Relaxed surfaces of TlMg8 (C2/m)

Miller indices refer to the conventional cell with roughly a = 16.5 Å, b = 9.5 Å, c = 7.5 Å, beta = 136.8°. A slab's termination, or an adsorbate's site, needn't be the most stable one. Unless it was free, the lattice is the bulk crystal's, which may come from another functional.

A (001) slab (32 Mg and 4 Tl atoms), relaxed in r2SCAN:
36
Lattice="9.5341 0 0 -4.7671 8.2511 0 0 0 22.2154" pbc="T T F"
Mg 1.573 0.893 7.182
Mg 4.767 0.888 7.161
Mg 7.961 0.893 7.182
Mg 0 3.639 7.18
Mg 3.175 3.656 7.219
Mg 6.359 3.656 7.219
Mg -1.586 6.395 7.186
Mg 1.586 6.395 7.186
Tl 4.767 6.39 7.165
Mg 0 1.817 9.789
Mg 3.174 1.799 9.81
Mg 6.36 1.799 9.81
Mg -1.578 4.561 9.805
Mg 1.578 4.561 9.805
Mg 4.767 4.562 9.828
Mg -3.175 7.333 9.832
Mg 3.175 7.333 9.832
Tl 0 7.314 9.863
Mg 1.593 0.926 12.405
Mg 4.767 0.908 12.426
Mg 7.941 0.926 12.405
Mg 3.175 3.643 12.383
Mg 6.359 3.643 12.383
Tl 0 3.662 12.352
Mg -1.578 6.416 12.411
Mg 1.578 6.416 12.411
Mg 4.767 6.414 12.387
Mg 3.194 1.832 15.033
Mg 6.34 1.832 15.033
Mg -1.586 4.581 15.029
Mg 1.586 4.581 15.029
Mg -3.175 7.321 14.996
Mg 0 7.338 15.036
Mg 3.175 7.321 14.996
Mg 0 1.837 15.054
Tl 4.767 4.586 15.051

A (001) slab (32 Mg and 4 Tl atoms), relaxed in r2SCAN:
36
Lattice="9.5341 0 0 -4.7671 8.2511 0 0 0 22.2052" pbc="T T F"
Tl 0 7.319 7.137
Mg 0 1.83 7.195
Mg 3.181 1.805 7.175
Mg 6.353 1.805 7.175
Mg -1.579 4.575 7.179
Mg 1.579 4.575 7.179
Mg 4.767 4.574 7.206
Mg -3.173 7.327 7.23
Mg 3.173 7.327 7.23
Mg 1.596 0.914 9.82
Mg 4.767 0.894 9.798
Mg 7.938 0.914 9.82
Mg 3.175 3.637 9.79
Mg 6.359 3.637 9.79
Mg -1.572 6.404 9.821
Mg 1.572 6.404 9.821
Mg 4.767 6.404 9.798
Tl 0 3.651 9.851
Mg 0 1.81 12.407
Mg 3.195 1.81 12.385
Mg 6.34 1.81 12.385
Mg -1.592 4.576 12.415
Mg 1.592 4.576 12.415
Tl 4.767 4.562 12.354
Mg -3.171 7.3 12.385
Mg 0 7.32 12.407
Mg 3.171 7.3 12.385
Mg 1.594 0.887 14.975
Mg 7.94 0.887 14.975
Mg 0 3.639 15
Mg 3.188 3.638 15.027
Mg 6.346 3.638 15.027
Mg -1.586 6.408 15.031
Mg 1.586 6.408 15.031
Mg 4.767 6.383 15.01
Tl 4.767 0.894 15.068

A (20-1) slab (32 Mg and 4 Tl atoms), relaxed in r2SCAN:
36
Lattice="7.5667 0 0 -1.5602 7.4041 0 0 0 26.9478" pbc="T T F"
Tl 4.429 2.546 7.132
Mg 2.444 0.09 7.181
Mg 6.423 4.995 7.181
Mg 1.968 4.542 7.508
Mg -0.069 2.086 7.561
Mg 3.951 7.041 7.561
Mg 2.409 2.148 9.57
Mg 4.401 4.604 9.57
Mg -1.146 7.068 9.559
Mg 5.525 1.656 10.03
Mg -0.034 4.131 10.03
Mg 1.957 6.586 10.03
Mg 0.428 1.685 12.001
Mg 2.442 4.157 12.046
Mg 4.446 6.637 12.001
Mg 3.528 1.217 12.449
Mg 5.543 3.701 12.449
Tl -0.019 6.154 12.515
Tl 6.026 1.25 14.433
Mg 0.464 3.703 14.499
Mg 2.478 6.187 14.499
Mg 1.56 0.767 14.946
Mg 3.564 3.247 14.901
Mg 5.578 5.719 14.946
Mg 4.049 0.818 16.917
Mg 6.041 3.273 16.917
Mg 0.481 5.748 16.917
Mg 7.153 0.336 17.389
Mg 1.605 2.8 17.378
Mg 3.597 5.256 17.378
Mg 2.056 0.363 19.387
Mg 4.039 2.862 19.44
Mg 6.076 5.318 19.387
Mg -0.416 2.41 19.767
Tl 1.578 4.858 19.816
Mg 3.563 7.314 19.767

A (110) slab (32 Mg and 4 Tl atoms), relaxed in r2SCAN:
36
Lattice="7.5509 0 0 1.5539 7.4055 0 0 0 26.9745" pbc="T T F"
Mg 1.995 3.708 7.145
Mg 4.07 1.274 7.23
Mg 7.614 6.203 7.184
Tl 7.152 1.729 7.482
Mg 5.134 4.183 7.55
Mg 3.119 6.655 7.499
Mg 2.016 1.644 9.595
Mg 7.554 4.125 9.626
Mg 5.534 6.579 9.574
Mg 3.106 4.588 10.012
Mg 8.653 7.074 10.036
Mg 5.145 2.137 10.051
Mg 7.544 2.059 12.073
Mg 5.534 4.541 12.067
Tl 3.543 6.997 12.057
Mg 5.107 0.067 12.473
Mg 3.115 2.523 12.464
Mg 1.097 5.005 12.464
Mg 7.543 0.013 14.511
Mg 5.552 2.469 14.502
Mg 3.565 4.936 14.511
Mg 3.115 0.477 14.901
Tl 1.119 2.945 14.918
Mg 6.679 5.401 14.907
Mg 5.514 0.399 16.924
Mg 3.559 2.867 16.939
Mg 1.556 5.353 16.963
Mg 4.658 5.817 17.348
Mg 1.092 0.892 17.379
Mg 6.678 3.363 17.4
Mg 7.079 5.758 19.425
Tl 3.507 0.807 19.492
Mg 1.543 3.286 19.476
Mg 6.589 1.263 19.745
Mg 4.599 3.739 19.79
Mg 2.667 6.234 19.829

A (33-1) slab (64 Mg and 8 Tl atoms), relaxed in r2SCAN:
72
Lattice="9.5292 0 0 -0.0327 15.5586 0 0 0 23.5942" pbc="T T F"
Mg 6.335 1.366 7.325
Mg 0.013 1.383 7.398
Tl 3.185 1.375 7.356
Mg 0.003 6.552 7.413
Mg 3.144 6.576 7.43
Mg 6.341 6.584 7.36
Mg 3.143 11.73 7.431
Mg 6.354 11.722 7.403
Mg 9.502 11.747 7.38
Mg 7.914 3.944 8.012
Mg 4.756 3.956 8.012
Tl 1.553 9.143 7.996
Mg 7.933 9.14 8.034
Mg 1.571 14.326 8.021
Mg 4.744 14.338 8.029
Mg 7.905 14.359 7.991
Mg 1.598 3.973 8.069
Mg 4.745 9.143 8.073
Mg 4.772 1.329 10.102
Mg 7.929 1.334 10.091
Mg 1.606 1.364 10.085
Mg 1.582 6.488 10.126
Mg 4.763 6.522 10.074
Mg 7.926 6.513 10.091
Mg 1.554 11.708 10.089
Mg 4.763 11.721 10.1
Tl 7.927 11.73 10.188
Mg -0.023 14.312 10.745
Mg 3.184 3.919 10.808
Tl 6.345 3.926 10.783
Mg 9.519 3.912 10.793
Mg -0.017 9.094 10.799
Mg 3.159 9.139 10.764
Mg 6.344 9.106 10.795
Mg 3.154 14.263 10.752
Mg 6.331 14.309 10.799
Mg 0.011 1.312 12.795
Mg 3.18 1.3 12.799
Mg 6.365 1.267 12.83
Mg 0.005 6.494 12.802
Tl 3.178 6.48 12.811
Mg 6.34 6.487 12.786
Mg -0.015 11.652 12.849
Mg 3.16 11.655 12.795
Mg 6.337 11.701 12.842
Tl 1.565 14.234 13.407
Mg 1.598 3.893 13.503
Mg 4.761 3.883 13.52
Mg 7.942 3.918 13.468
Mg 7.918 9.042 13.509
Mg 1.595 9.071 13.503
Mg 4.752 9.077 13.492
Mg 4.728 14.243 13.494
Mg 7.938 14.256 13.505
Mg 4.779 1.263 15.522
Mg 7.926 6.432 15.525
Mg 1.591 1.266 15.56
Tl 7.971 1.263 15.598
Mg 1.61 6.462 15.583
Mg 4.768 6.45 15.582
Mg 1.586 11.606 15.603
Mg 4.747 11.627 15.565
Mg 7.92 11.639 15.573
Mg 3.183 3.822 16.234
Mg 6.38 3.83 16.164
Mg -0.008 3.854 16.181
Mg -0.018 9.023 16.196
Tl 6.339 9.031 16.238
Mg -0.01 14.217 16.214
Mg 3.138 14.242 16.192
Mg 6.348 14.234 16.163
Mg 3.189 9.04 16.269
